Relaxed point defects in BiInO3 (Pna21)

Each is one defect in a periodic cell, named by the atoms that it adds and removes. Nearby atoms may have rearranged, and its site needn't be the most stable one. Unless it was free, the lattice is the bulk crystal's, which may come from another functional.

Bi in place of one O atom (Bi17In16O47, charge +4, atomic moments summing to 0.8 μB), loosely relaxed in r2SCAN:
80
Lattice="0 -11.2503 0 5.9649 -5.6251 8.4347 -5.9649 -5.6251 8.4347" pbc="T T T"
O -0.942 -11.941 1.41
Bi 0.257 -10.074 1.607
O 0.86 -4.751 1.904
In 0.005 -2.713 1.886
In -0.514 -7.468 2.366
O -2.336 -6.437 3.67
O -2.665 -11.912 3.919
O 0.296 -13.489 4.024
Bi 2.654 -14.04 4.236
Bi 2.611 -8.406 4.246
O 0.423 -7.622 4.156
Bi -0.366 -11.323 4.423
Bi -0.157 -5.357 4.451
O 1.229 -10.127 5.448
O -1.731 -9.58 5.408
O -1.676 -3.904 5.429
O 1.312 -4.44 5.724
In -2.801 -5.625 6.03
In -3.018 -11.272 6.125
In 2.981 -11.227 6.127
O -3.958 -7.474 6.097
In 0.038 -14.003 6.243
O -3.93 -13.231 6.153
In 0.006 -8.433 6.172
In 3.031 -5.624 6.172
O 2.041 -13.123 6.276
O -1.01 -12.151 6.273
O 2.079 -7.573 6.285
O -0.886 -6.463 6.254
O -3.254 -16.299 8.096
O 2.587 -10.427 8.11
O 2.709 -16.249 8.201
O -0.397 -14.702 8.194
O -3.251 -10.706 8.166
O -0.312 -9.116 8.173
Bi 3.264 -14.038 8.307
Bi -5.591 -11.098 8.288
Bi 3.295 -8.398 8.344
Bi 0.401 -16.878 8.455
Bi -2.691 -14.11 8.489
Bi 0.275 -11.277 8.489
Bi -2.594 -8.551 8.512
O 4.536 -12.154 9.262
O 1.759 -12.98 9.556
O 1.78 -7.342 9.641
O -1.15 -6.832 9.634
O -4.451 -13.042 9.729
O -1.294 -12.399 9.738
O -4.113 -7.417 9.793
In -2.84 -17.03 10.242
In 2.991 -16.863 10.311
In -0.018 -14.1 10.308
In -3.107 -11.323 10.331
In 2.947 -11.124 10.264
In 0.04 -8.482 10.325
O 0.994 -15.979 10.424
O -2.106 -15.045 10.41
O 4.026 -14.866 10.39
O 0.948 -10.416 10.447
O -2.002 -9.43 10.432
O 3.958 -9.18 10.378
O -2.684 -17.556 12.345
O 0.279 -13.426 12.304
O 0.355 -19.17 12.361
O -2.755 -11.845 12.388
Bi -0.449 -11.284 12.496
Bi 2.689 -19.614 12.585
Bi -0.375 -17.005 12.641
Bi 2.611 -14.105 12.626
O 1.259 -15.809 13.826
O -1.747 -15.279 13.805
O -1.713 -9.579 13.89
O 1.153 -10.438 14.071
In -0.041 -14.211 14.374
In 0.048 -19.759 14.515
O -1.017 -12.275 14.5
O -0.966 -17.856 14.601
Bi 0.572 -11.634 15.96
O -0.24 -20.803 16.436
O -0.208 -14.559 16.496

Bi in place of one O atom (Bi17In16O47, charge -2, atomic moments summing to 0.8 μB), relaxed in r2SCAN:
80
Lattice="0 -11.2503 0 5.9649 -5.6251 8.4347 -5.9649 -5.6251 8.4347" pbc="T T T"
In -0.005 -2.859 1.811
O 0.942 -10.384 1.934
In 0.023 -8.439 1.99
O 0.978 -4.743 1.981
O 0.184 -13.561 3.847
Bi -0.711 -11.535 3.851
O 0.357 -7.638 3.909
O -2.767 -6.204 3.953
Bi -0.379 -5.589 4.181
Bi 2.689 -2.914 4.22
Bi 1.523 -10.503 5.134
O -1.853 -9.502 5.398
O 1.125 -4.627 5.515
O -1.786 -3.928 5.541
O -1.141 -12.243 5.978
In -0.016 -8.396 6.033
In -0.022 -14.07 6.066
In -3.03 -11.231 6.088
In -2.985 -5.616 6.119
In 2.974 -5.572 6.103
O 2.018 -13.42 6.223
O -3.927 -13.195 6.243
O -3.993 -7.485 6.169
O 2.116 -7.504 6.226
O -1.012 -6.546 6.169
In 3.416 -11.635 6.65
O 2.72 -16.299 8.134
O -0.341 -14.658 8.129
O -3.288 -10.611 8.129
O 5.693 -9.112 8.147
O -3.311 -16.246 8.166
O 5.679 -14.658 8.224
O -0.364 -9.025 8.151
O 2.637 -10.481 8.338
Bi 0.34 -5.573 8.312
Bi -2.647 -14.086 8.414
Bi 0.36 -11.16 8.447
Bi -2.625 -8.413 8.373
Bi 3.302 -8.361 8.428
Bi -5.603 -16.849 8.452
Bi 3.32 -14.053 8.522
Bi -5.591 -11.308 8.521
O -1.254 -6.691 9.498
O 1.702 -12.855 9.647
O -1.271 -12.349 9.611
O -4.266 -7.298 9.605
O 1.682 -7.313 9.573
O -4.219 -12.939 9.659
O 4.705 -6.712 9.681
O 4.73 -12.337 9.804
In 2.886 -16.853 10.266
O 0.934 -15.921 10.284
In -0.019 -14.02 10.279
In -2.967 -11.208 10.282
O -2.064 -9.251 10.333
In -0.063 -8.372 10.297
In -2.982 -16.916 10.364
O -2.044 -14.976 10.42
In 2.956 -11.184 10.392
O 0.883 -10.309 10.402
O 3.928 -9.265 10.436
O 3.989 -15.005 10.544
O -2.351 -17.827 12.186
O 0.311 -19.17 12.339
O 2.8 -17.509 12.307
O 0.177 -13.402 12.304
O -2.658 -11.36 12.334
Bi -0.246 -16.908 12.584
Bi 2.6 -14.064 12.648
Bi -0.365 -11.232 12.641
Bi -2.891 -13.936 12.684
Bi 2.558 -8.466 12.693
O 1.3 -15.665 13.834
O -1.529 -15.271 13.858
O 1.234 -10.136 13.95
O -1.722 -9.462 13.975
O -1.008 -12.173 14.54
In 0.053 -19.734 14.618
O -0.591 -17.744 14.556
In 0.043 -14.056 14.573

Bi in place of one In atom (Bi17In15O48, charge +2), loosely relaxed in r2SCAN:
80
Lattice="0 -11.2503 0 5.9649 -5.6251 8.4347 -5.9649 -5.6251 8.4347" pbc="T T T"
Bi -0.043 -8.43 1.806
O 0.952 -10.299 1.922
O 0.991 -4.698 1.927
In -0.001 -2.784 1.919
O 0.212 -7.878 3.83
O 0.307 -13.431 3.945
O -2.688 -11.88 3.909
O -2.683 -6.259 3.907
Bi 2.633 -14.043 4.244
Bi 2.654 -8.451 4.245
Bi -0.376 -11.273 4.264
Bi -0.386 -5.584 4.258
O -1.746 -9.569 5.449
O 1.244 -4.496 5.444
O -1.712 -3.965 5.401
O 1.235 -10.133 5.459
In 0.005 -14.071 6.106
In -2.989 -11.251 6.105
In 2.98 -11.234 6.112
In -0.012 -8.47 6.131
O 1.96 -7.518 6.122
O -0.972 -6.559 6.138
In -2.982 -5.619 6.102
In 2.97 -5.626 6.094
O -3.94 -13.169 6.164
O 2.023 -13.166 6.229
O -0.983 -12.17 6.175
O -3.958 -7.522 6.172
O -3.245 -16.257 8.146
O 2.675 -16.212 8.137
O -0.309 -14.696 8.138
O 5.709 -9.001 8.134
O 5.68 -14.709 8.152
O -3.284 -10.654 8.156
O 2.716 -10.646 8.161
O -0.326 -9.08 8.16
Bi 3.225 -14.06 8.304
Bi -2.564 -14.114 8.421
Bi 0.343 -11.24 8.449
Bi -5.563 -11.106 8.379
Bi 3.344 -8.47 8.45
Bi -5.596 -5.707 8.375
Bi 0.36 -16.879 8.461
Bi -2.612 -8.457 8.475
O 1.748 -12.98 9.611
O -1.253 -12.372 9.648
O 4.755 -12.373 9.627
O 1.745 -7.33 9.634
O -1.239 -6.763 9.644
O 4.731 -6.725 9.62
O -4.263 -12.992 9.655
O -4.255 -7.258 9.653
In -2.954 -16.887 10.321
In 2.985 -16.891 10.313
In 0.003 -14.056 10.338
In -2.978 -11.256 10.341
In 2.963 -11.269 10.325
In 0.008 -8.44 10.332
O 0.99 -15.968 10.383
O -2.006 -14.97 10.387
O 3.982 -14.944 10.377
O 0.962 -10.366 10.395
O 3.975 -9.358 10.37
O -2.023 -9.33 10.417
O 0.302 -19.057 12.358
O -2.705 -17.493 12.362
O 0.299 -13.408 12.359
O -2.685 -11.901 12.357
Bi 2.612 -19.669 12.654
Bi -0.358 -16.896 12.665
Bi 2.62 -14.047 12.688
Bi -0.358 -11.246 12.67
O 1.224 -15.765 13.897
O -1.75 -15.163 13.871
O 1.238 -10.135 13.889
O -1.749 -9.537 13.919
In 0.014 -19.68 14.533
In -0.008 -14.053 14.513
O -0.979 -17.78 14.6
O -0.977 -12.14 14.627

Bi in place of one In atom (Bi17In15O48, charge +1, atomic moments summing to 0.9 μB), loosely relaxed in r2SCAN:
80
Lattice="0 -11.2503 0 5.9649 -5.6251 8.4347 -5.9649 -5.6251 8.4347" pbc="T T T"
O 0.984 -10.414 1.932
Bi -0.022 -8.433 1.873
O 0.98 -4.717 1.928
In -0.003 -2.798 1.906
O 0.293 -13.431 3.936
O -2.694 -11.882 3.916
O -2.684 -6.265 3.907
O 0.295 -7.774 3.987
Bi 2.629 -14.045 4.23
Bi -0.37 -11.273 4.256
Bi 2.653 -8.433 4.261
Bi -0.381 -5.581 4.265
O 1.237 -10.134 5.449
O -1.741 -9.555 5.441
O 1.243 -4.502 5.443
O -1.738 -3.933 5.43
In 0.006 -14.069 6.105
In -2.988 -11.244 6.102
In 2.978 -11.239 6.11
In 0 -8.445 6.135
In -2.988 -5.616 6.102
In 2.978 -5.619 6.098
O -3.957 -13.159 6.165
O 2.015 -13.162 6.199
O -0.983 -12.164 6.173
O -3.966 -7.521 6.175
O 2.013 -7.533 6.179
O -0.981 -6.526 6.171
O -3.256 -16.254 8.14
O 2.668 -16.233 8.132
O 5.657 -14.754 8.119
O -0.281 -14.698 8.135
O -3.264 -10.624 8.141
O 2.692 -10.617 8.144
O 5.692 -9.027 8.132
O -0.3 -9.071 8.155
Bi 0.356 -16.874 8.449
Bi -2.567 -14.102 8.414
Bi 3.25 -14.074 8.35
Bi 0.357 -11.239 8.444
Bi -5.576 -11.147 8.384
Bi 3.343 -8.454 8.446
Bi -5.587 -5.701 8.389
Bi -2.61 -8.453 8.452
O -4.192 -12.951 9.607
O 1.736 -12.959 9.613
O -1.237 -12.37 9.645
O 4.704 -12.328 9.567
O 1.742 -7.333 9.644
O -1.235 -6.757 9.647
O 4.728 -6.729 9.63
O -4.226 -7.322 9.651
In -2.954 -16.898 10.317
In 2.969 -16.898 10.317
In 0.004 -14.059 10.329
In -2.971 -11.253 10.323
In 2.966 -11.254 10.318
In 0.004 -8.439 10.329
O 0.963 -15.981 10.389
O -2.006 -14.971 10.376
O 3.873 -14.95 10.375
O 0.965 -10.359 10.394
O -2.014 -9.335 10.403
O 3.963 -9.342 10.383
O 0.292 -19.061 12.359
O -2.692 -17.505 12.36
O 0.288 -13.418 12.355
O -2.69 -11.89 12.353
Bi 2.61 -19.667 12.66
Bi -0.362 -16.901 12.668
Bi 2.612 -14.048 12.682
Bi -0.364 -11.252 12.655
O 1.227 -15.764 13.889
O -1.741 -15.176 13.876
O 1.236 -10.139 13.871
O -1.753 -9.543 13.881
In 0.003 -19.695 14.536
In -0.006 -14.059 14.522
O -0.983 -17.787 14.604
O -0.977 -12.145 14.606

In in place of one O atom (Bi16In17O47, charge +1), loosely relaxed in r2SCAN:
80
Lattice="0 -11.2503 0 5.9649 -5.6251 8.4347 -5.9649 -5.6251 8.4347" pbc="T T T"
In 0.028 -8.534 1.778
O 1.085 -4.677 1.848
In 0.009 -2.667 1.85
O 0.996 -10.435 1.87
Bi -0.226 -4.691 3.835
O 0.465 -13.142 3.915
O -2.731 -11.884 3.903
O -2.673 -6.41 3.911
In -0.664 -7.344 4.135
Bi 2.713 -13.952 4.212
Bi -0.38 -11.137 4.169
Bi 2.654 -8.479 4.181
O 1.312 -4.323 5.347
O 1.262 -10.146 5.416
O -1.74 -9.522 5.497
O -1.683 -3.897 5.545
In 2.937 -5.624 6.045
O -0.951 -12.086 6.144
In -2.947 -11.249 6.116
In 3.01 -11.23 6.13
O -4.034 -7.536 6.146
O 1.908 -7.526 6.064
In -2.873 -5.691 6.063
In 0.074 -13.914 6.175
O -3.949 -13.157 6.191
O 2.093 -13.13 6.212
O -1.046 -6.872 6.301
In 0.118 -8.667 6.445
O -3.196 -16.278 8.097
O 2.603 -16.258 8.062
O 5.695 -14.743 8.101
O -3.225 -10.67 8.144
O 2.679 -10.616 8.135
O 5.651 -9.098 8.145
O -0.265 -14.646 8.155
O -0.305 -9.255 8.335
Bi -5.55 -5.647 8.329
Bi -2.61 -14.11 8.413
Bi 3.319 -14.127 8.427
Bi -5.572 -11.271 8.397
Bi -2.606 -8.489 8.443
Bi 3.348 -8.461 8.425
Bi 0.313 -5.642 8.431
Bi 0.398 -11.389 8.543
O 4.71 -6.722 9.538
O -4.216 -12.978 9.635
O 4.748 -12.345 9.599
O -4.193 -7.339 9.575
O 1.686 -7.332 9.571
O 1.764 -13.009 9.691
O -1.216 -12.406 9.707
O -1.225 -6.794 9.669
In -2.967 -16.912 10.281
In 2.961 -16.924 10.281
O 3.925 -15.04 10.303
In -0.013 -14.117 10.336
In -2.94 -11.298 10.312
In 3.019 -11.285 10.315
O 3.898 -9.312 10.332
O 0.95 -16.023 10.376
O -2.026 -14.983 10.394
O -2.017 -9.357 10.445
In 0.016 -8.497 10.367
O 1.005 -10.435 10.464
O -2.621 -17.419 12.344
O 0.326 -19.078 12.371
O 0.23 -13.506 12.376
O -2.684 -11.937 12.358
Bi -0.342 -16.926 12.635
Bi 2.633 -19.669 12.711
Bi 2.431 -14.191 12.695
Bi -0.343 -11.27 12.694
O -1.792 -15.13 13.831
O -1.702 -9.58 13.833
O 1.217 -15.774 13.931
O 1.294 -10.166 13.878
In 0.014 -19.712 14.538
O -0.96 -17.783 14.576
In -0.057 -14.07 14.582
O -1.023 -12.16 14.622

In in place of one O atom (Bi16In17O47, charge +3), loosely relaxed in r2SCAN:
80
Lattice="0 -11.2503 0 5.9649 -5.6251 8.4347 -5.9649 -5.6251 8.4347" pbc="T T T"
In 0.12 -8.489 1.648
In 0.025 -2.743 1.763
O 1.008 -10.392 1.852
O 0.979 -4.708 1.936
O -2.664 -6.451 3.846
O 0.151 -2.605 3.907
O -2.656 -11.789 3.956
In -0.91 -7.708 3.995
Bi -0.208 -4.851 4.071
Bi 2.701 -14.009 4.207
Bi 2.684 -8.439 4.179
Bi -0.347 -11.237 4.286
O -1.498 -9.532 5.247
O 1.265 -10.085 5.435
O 1.297 -4.431 5.521
O -1.668 -3.95 5.504
O -0.912 -6.76 5.975
In -2.897 -5.729 6.021
O 1.994 -13.078 6.113
In -2.967 -11.194 6.114
In 2.997 -11.209 6.133
O -4.034 -7.566 6.091
In 3 -5.618 6.118
O -3.924 -13.129 6.204
O -0.976 -12.124 6.186
O 2.076 -7.544 6.153
In 0.071 -13.962 6.263
In 0.23 -8.513 6.449
O -3.197 -16.329 8.068
O 2.658 -16.27 8.149
O 5.684 -14.78 8.061
O -3.229 -10.56 8.122
O 5.625 -9.079 8.134
O -0.284 -14.707 8.187
O 2.684 -10.602 8.155
O -0.282 -9.135 8.31
Bi -5.54 -5.663 8.345
Bi -2.624 -14.131 8.366
Bi -5.606 -11.235 8.375
Bi 0.392 -16.884 8.512
Bi 3.311 -14.083 8.455
Bi 0.387 -11.303 8.545
Bi -2.59 -8.434 8.496
Bi 3.322 -8.441 8.52
O -4.193 -12.926 9.522
O 4.718 -12.378 9.481
O -1.259 -12.376 9.639
O 4.734 -6.73 9.594
O 1.727 -12.981 9.681
O -4.175 -7.351 9.671
O 1.739 -7.31 9.714
O -1.197 -6.746 9.744
In -2.964 -16.885 10.299
In 3.028 -16.864 10.327
In -0.078 -14.075 10.288
In -2.976 -11.268 10.3
In 3.024 -11.284 10.301
O 0.985 -15.954 10.41
O -2.075 -14.942 10.406
O 3.965 -14.947 10.358
O 3.998 -9.373 10.434
O -2.019 -9.339 10.445
In 0.02 -8.461 10.398
O 1.006 -10.386 10.459
O 0.159 -13.486 12.347
O 0.345 -19.068 12.405
O -2.669 -17.482 12.357
O -2.692 -11.895 12.352
Bi -0.388 -16.928 12.633
Bi 2.208 -14.191 12.593
Bi 2.642 -19.624 12.707
Bi -0.357 -11.2 12.673
O -1.774 -15.141 13.789
O 1.326 -10.136 13.828
O -1.709 -9.544 13.808
O 1.194 -15.752 13.912
In 0.031 -19.687 14.534
O -0.968 -17.762 14.599
In -0.104 -14.041 14.597
O -0.969 -12.102 14.615

In in place of one O atom (Bi16In17O47, charge +5), loosely relaxed in r2SCAN:
80
Lattice="0 -11.2503 0 5.9649 -5.6251 8.4347 -5.9649 -5.6251 8.4347" pbc="T T T"
In 0.206 -8.556 1.405
O -0.956 -6.755 1.825
O 1.021 -10.391 1.858
In 0.016 -2.688 1.866
O 1.12 -4.601 1.973
In -1.389 -7.794 3.665
O 0.201 -13.812 3.984
O -2.673 -11.775 3.976
Bi -0.199 -4.951 4.119
Bi 2.72 -8.45 4.179
Bi 2.704 -2.809 4.18
Bi -0.313 -11.259 4.257
O -1.405 -9.478 5.09
O 1.28 -10.139 5.447
O -0.831 -6.802 5.496
O 1.308 -4.463 5.54
O -1.669 -4.004 5.497
In -2.961 -5.727 5.962
In -2.979 -11.25 6.116
O -4.089 -7.587 6.143
O 2.08 -7.534 6.136
In 3.009 -5.621 6.116
In 0.071 -13.975 6.239
O -3.911 -13.162 6.21
O -0.963 -12.096 6.194
In 2.998 -11.246 6.152
O 2.093 -13.205 6.3
In 0.2 -8.484 6.309
O -3.159 -16.375 8.036
O -3.348 -10.565 8.107
O 2.678 -16.102 8.156
O -0.313 -14.713 8.171
O 2.822 -10.693 8.209
O -0.296 -9.065 8.216
O 5.678 -9.017 8.219
Bi -2.598 -14.169 8.321
Bi 3.244 -14.022 8.342
Bi -5.524 -5.738 8.298
Bi 0.406 -16.873 8.548
Bi 0.391 -11.236 8.469
Bi -5.522 -11.134 8.544
Bi -2.63 -8.409 8.524
Bi 3.329 -8.447 8.564
O -4.149 -12.899 9.547
O -1.229 -12.343 9.546
O 1.738 -12.998 9.622
O 4.708 -6.704 9.585
O -4.168 -7.327 9.716
O 1.76 -7.238 9.695
O -1.19 -6.72 9.73
In -2.959 -16.866 10.31
In -0.084 -14.039 10.255
In -2.89 -11.274 10.33
In 2.975 -11.252 10.326
In 3.061 -16.792 10.359
O 1.017 -15.913 10.406
O -2.074 -14.923 10.411
O 0.989 -10.339 10.397
O -1.997 -9.315 10.44
In 0.038 -8.431 10.352
O 4.142 -14.897 10.522
O 3.999 -9.354 10.46
O 2.965 -12.044 12.283
O 0.363 -19.058 12.369
O -2.693 -17.512 12.376
O 0.031 -13.562 12.363
O -2.639 -11.941 12.354
Bi -0.431 -16.964 12.631
Bi 2.645 -19.621 12.692
Bi 1.993 -14.29 12.694
Bi -0.323 -11.2 12.689
O -1.812 -15.15 13.81
O 1.304 -10.108 13.828
O -1.682 -9.585 13.756
O 1.12 -15.804 14.012
In 0.034 -19.675 14.496
O -0.982 -17.792 14.582
In -0.195 -14.051 14.666
O -0.96 -12.078 14.667
O -0.307 -20.493 16.393

In in place of one O atom (Bi16In17O47, charge -1), loosely relaxed in r2SCAN:
80
Lattice="0 -11.2503 0 5.9649 -5.6251 8.4347 -5.9649 -5.6251 8.4347" pbc="T T T"
In 0.067 -8.51 1.689
O 1.05 -4.661 1.824
In 0.005 -2.683 1.85
O 0.921 -10.481 1.888
O 0.398 -13.178 3.901
O -2.745 -11.935 3.9
O -2.565 -6.453 3.929
Bi -0.232 -4.795 3.854
In -0.424 -7.476 4.019
Bi 2.683 -13.97 4.179
Bi -0.356 -11.119 4.254
Bi 2.618 -8.471 4.28
O 1.297 -4.371 5.376
O 1.271 -10.187 5.503
O -1.927 -9.597 5.547
O -1.694 -3.94 5.551
In -3.018 -11.317 6.098
In 3.017 -11.261 6.127
In -2.908 -5.692 6.106
In 2.967 -5.602 6.078
In 0.066 -13.966 6.172
O -3.955 -13.234 6.181
O 2.063 -13.152 6.19
O -0.978 -12.143 6.17
O -4.028 -7.579 6.179
O 2.134 -7.549 6.228
In 0.006 -8.416 6.382
O -1.404 -6.772 7.115
O 2.655 -16.278 8.101
O -3.364 -16.145 8.123
O 5.659 -14.77 8.069
O -3.241 -10.7 8.107
O 2.677 -10.622 8.132
O 5.642 -9.045 8.108
O -0.237 -14.699 8.164
Bi -5.6 -11.223 8.328
O -0.288 -9.182 8.278
Bi -2.638 -8.446 8.35
Bi -5.592 -5.671 8.344
Bi -2.601 -14.066 8.355
Bi 3.291 -14.128 8.412
Bi 3.313 -8.455 8.445
Bi 0.406 -11.313 8.481
Bi 0.246 -5.68 8.495
O 4.679 -12.334 9.406
O -4.197 -12.936 9.456
O -4.208 -7.303 9.564
O 4.681 -6.747 9.575
O 1.744 -12.988 9.664
O -1.19 -12.361 9.69
O 1.697 -7.366 9.662
O -1.184 -6.683 9.896
In -3.014 -16.856 10.283
In 2.943 -16.908 10.292
O 3.878 -15.011 10.311
In -0.023 -14.087 10.327
In -2.954 -11.28 10.264
In 3.028 -11.325 10.313
O -2.061 -14.931 10.385
O 1.032 -10.413 10.433
O 3.94 -9.36 10.357
In -0.024 -8.509 10.363
O 0.949 -15.983 10.481
O -1.999 -9.37 10.488
O -2.692 -17.446 12.343
O -2.732 -11.927 12.323
O 0.347 -19.105 12.372
O 0.221 -13.443 12.358
Bi -0.368 -16.937 12.558
Bi -0.382 -11.273 12.614
Bi 2.493 -14.214 12.691
Bi 2.628 -8.457 12.658
O -1.765 -15.172 13.793
O 1.281 -10.212 13.826
O -1.739 -9.553 13.816
O 1.156 -15.806 13.88
In 0.003 -19.739 14.507
In -0.065 -14.059 14.525
O -0.971 -17.814 14.551
O -0.993 -12.131 14.563

In in place of one O atom (Bi16In17O47, charge -3), loosely relaxed in r2SCAN:
80
Lattice="0 -11.2503 0 5.9649 -5.6251 8.4347 -5.9649 -5.6251 8.4347" pbc="T T T"
O 0.89 -4.763 1.922
In -0.059 -2.834 1.853
In 0.024 -8.074 2.004
In 0.789 -10.451 2.441
O 0.119 -13.702 3.94
O -2.684 -6.344 3.895
O -2.622 -11.859 4.016
O 0.4 -7.459 4.076
Bi 2.701 -8.439 4.174
Bi 2.555 -2.842 4.163
Bi -0.358 -5.445 4.32
Bi -0.275 -11.427 4.659
O 1.403 -9.985 5.504
O -1.641 -9.576 5.523
O 1.183 -4.513 5.615
O -1.853 -3.877 5.607
O 1.891 -13.091 6.072
In 3.048 -11.272 6.117
In 0.076 -8.331 6.134
In -3.055 -5.667 6.053
In 2.991 -5.614 6.051
In -0.067 -14.03 6.207
O -4.008 -13.199 6.208
In -2.971 -11.269 6.181
O -3.933 -7.618 6.172
O -1.025 -6.47 6.217
O 2.037 -7.46 6.348
O -1.474 -12.551 7.074
O 5.605 -14.725 7.972
O -3.326 -16.378 8.073
O 2.806 -16.247 8.125
O 2.728 -10.731 8.139
O -3.313 -10.423 8.122
O 5.581 -9.059 8.068
O -0.268 -14.78 8.193
O -0.169 -9.008 8.161
Bi -2.66 -14.08 8.285
Bi -5.612 -11.171 8.325
Bi -5.602 -5.661 8.284
Bi 3.408 -14.108 8.388
Bi -2.621 -8.34 8.369
Bi 0.498 -5.628 8.43
Bi 0.359 -11.244 8.485
Bi 3.257 -8.444 8.454
O -4.155 -12.78 9.424
O 4.584 -6.887 9.531
O 1.706 -12.913 9.586
O 4.732 -12.301 9.555
O -4.235 -7.524 9.576
O 1.786 -7.293 9.749
O -1.115 -6.662 9.667
O -1.093 -12.171 9.931
In -2.998 -11.154 10.23
In 0.04 -14.07 10.288
In 2.986 -11.288 10.311
In 0.019 -8.415 10.307
In -2.768 -16.885 10.37
In 3.095 -16.852 10.377
O 1.068 -15.977 10.388
O 3.799 -14.838 10.372
O 1.034 -10.302 10.399
O 3.915 -9.388 10.413
O -1.989 -9.249 10.36
O -1.889 -14.877 10.521
O 0.346 -19.084 12.348
O 0.407 -13.441 12.326
O -2.781 -11.689 12.261
O -2.473 -17.734 12.447
Bi -0.438 -11.333 12.439
Bi 2.638 -19.694 12.663
Bi -0.299 -16.902 12.674
Bi 2.675 -14.117 12.655
O 1.248 -10.157 13.703
O -1.65 -15.281 13.771
O -1.825 -9.513 13.795
O 1.27 -15.791 13.924
O -1.087 -12.262 14.349
In -0.033 -19.759 14.437
In 0.002 -14.056 14.504
O -0.904 -17.784 14.641

In in place of one O atom (Bi16In17O47, charge +2, atomic moments summing to 0.8 μB), loosely relaxed in r2SCAN:
80
Lattice="0 -11.2503 0 5.9649 -5.6251 8.4347 -5.9649 -5.6251 8.4347" pbc="T T T"
In 0.062 -8.509 1.724
In 0.02 -2.697 1.799
O 1.003 -10.41 1.851
O 1.022 -4.669 1.923
O 0.301 -13.41 3.896
O -2.69 -11.833 3.916
O -2.642 -6.415 3.894
Bi -0.212 -4.87 3.915
In -0.806 -7.58 4.147
Bi 2.697 -13.982 4.203
Bi -0.362 -11.221 4.186
Bi 2.67 -8.462 4.187
O 1.273 -10.126 5.422
O -1.616 -9.482 5.351
O 1.29 -4.38 5.39
O -1.67 -3.922 5.509
O -0.957 -12.092 6.149
In -2.939 -11.203 6.108
In 3.004 -11.23 6.133
O -4.039 -7.542 6.112
O 1.996 -7.544 6.12
In -2.875 -5.704 6.053
In 2.956 -5.617 6.071
In 0.061 -13.949 6.188
O -3.931 -13.129 6.192
O 2.046 -13.117 6.167
O -0.999 -6.855 6.236
In 0.204 -8.625 6.492
O -3.192 -16.286 8.083
O 2.617 -16.249 8.089
O 5.69 -14.744 8.078
O -3.233 -10.62 8.136
O 2.684 -10.611 8.149
O 5.651 -9.09 8.139
O -0.28 -14.664 8.16
O -0.308 -9.236 8.345
Bi -5.545 -5.638 8.324
Bi 0.336 -16.883 8.45
Bi -2.619 -14.109 8.395
Bi 3.313 -14.101 8.434
Bi -5.585 -11.252 8.387
Bi -2.594 -8.458 8.463
Bi 3.343 -8.448 8.466
Bi 0.401 -11.371 8.559
O 4.718 -6.719 9.548
O -4.212 -12.939 9.601
O 4.74 -12.353 9.56
O -4.183 -7.336 9.606
O 1.709 -7.332 9.622
O 1.753 -13.004 9.711
O -1.236 -12.392 9.689
O -1.213 -6.777 9.69
In -2.964 -16.899 10.284
In 2.98 -16.896 10.287
O 3.944 -15.002 10.313
In -0.047 -14.107 10.315
In -2.956 -11.273 10.313
In 3.026 -11.279 10.315
O 0.957 -15.998 10.387
O -2.052 -14.964 10.401
O 3.973 -9.332 10.384
In 0.016 -8.484 10.386
O 1.018 -10.415 10.47
O -2.026 -9.341 10.454
O -2.646 -17.455 12.346
O 0.335 -19.066 12.385
O 0.187 -13.498 12.364
O -2.69 -11.914 12.358
Bi -0.364 -16.923 12.633
Bi 2.302 -14.185 12.636
Bi 2.646 -19.644 12.715
Bi -0.353 -11.234 12.691
O -1.78 -15.142 13.812
O -1.708 -9.559 13.817
O 1.217 -15.758 13.917
O 1.309 -10.149 13.864
In 0.023 -19.693 14.528
O -0.956 -17.763 14.595
In -0.081 -14.053 14.588
O -1.005 -12.132 14.62

In in place of one O atom (Bi16In17O47, charge +4, atomic moments summing to 0.7 μB), loosely relaxed in r2SCAN:
80
Lattice="0 -11.2503 0 5.9649 -5.6251 8.4347 -5.9649 -5.6251 8.4347" pbc="T T T"
In 0.233 -8.558 1.512
In 0.017 -2.739 1.839
O 1.013 -10.438 1.862
O 1.043 -4.674 1.958
In -1.176 -7.765 3.716
O 0.181 -13.831 3.966
O -2.659 -11.789 3.968
Bi 2.701 -14.025 4.212
Bi 2.691 -8.43 4.185
Bi -0.2 -4.937 4.153
Bi -0.329 -11.255 4.269
O -1.478 -9.498 5.156
O 1.267 -10.094 5.427
O -1.655 -3.975 5.506
O 1.299 -4.448 5.566
O -0.884 -6.744 5.7
In -2.924 -5.736 5.987
In -2.973 -11.215 6.113
In 2.991 -11.224 6.137
O -4.07 -7.573 6.118
O 2.059 -7.52 6.135
In 3.014 -5.609 6.141
O -3.915 -13.142 6.203
O 2.05 -13.133 6.192
O -0.969 -12.101 6.196
In 0.083 -13.95 6.263
In 0.179 -8.477 6.333
O -3.178 -16.359 8.048
O -3.288 -10.558 8.114
O 2.694 -16.168 8.181
O -0.295 -14.707 8.183
O 2.747 -10.647 8.179
O -0.278 -9.088 8.236
O 5.639 -9.051 8.185
Bi -2.592 -14.157 8.333
Bi -5.527 -5.735 8.319
Bi 0.413 -16.877 8.534
Bi 3.311 -14.045 8.471
Bi 0.382 -11.257 8.496
Bi -5.574 -11.195 8.475
Bi -2.611 -8.43 8.5
Bi 3.328 -8.443 8.536
O -4.158 -12.908 9.519
O -1.246 -12.362 9.586
O 4.728 -6.724 9.598
O 1.728 -12.988 9.663
O -4.175 -7.359 9.688
O 1.753 -7.268 9.705
O -1.183 -6.725 9.732
O 4.824 -12.392 9.83
In -2.954 -16.886 10.297
In -0.084 -14.054 10.278
In -2.93 -11.266 10.315
In 2.978 -11.248 10.311
In 3.051 -16.834 10.353
O 1.006 -15.929 10.411
O -2.078 -14.936 10.396
O 0.981 -10.357 10.422
O 3.982 -9.352 10.445
O -2.002 -9.326 10.426
In 0.027 -8.439 10.365
O 4.056 -14.9 10.463
O 3.146 -12.059 12.265
O 0.354 -19.069 12.387
O -2.679 -17.5 12.361
O 0.088 -13.522 12.366
O -2.667 -11.901 12.357
Bi -0.408 -16.956 12.638
Bi 2.098 -14.236 12.647
Bi 2.642 -19.625 12.698
Bi -0.347 -11.196 12.686
O -1.804 -15.144 13.802
O 1.321 -10.127 13.83
O -1.692 -9.565 13.797
O 1.16 -15.771 13.957
In 0.036 -19.683 14.525
O -0.976 -17.781 14.592
In -0.158 -14.058 14.638
O -0.966 -12.095 14.649
O -0.277 -20.463 16.459
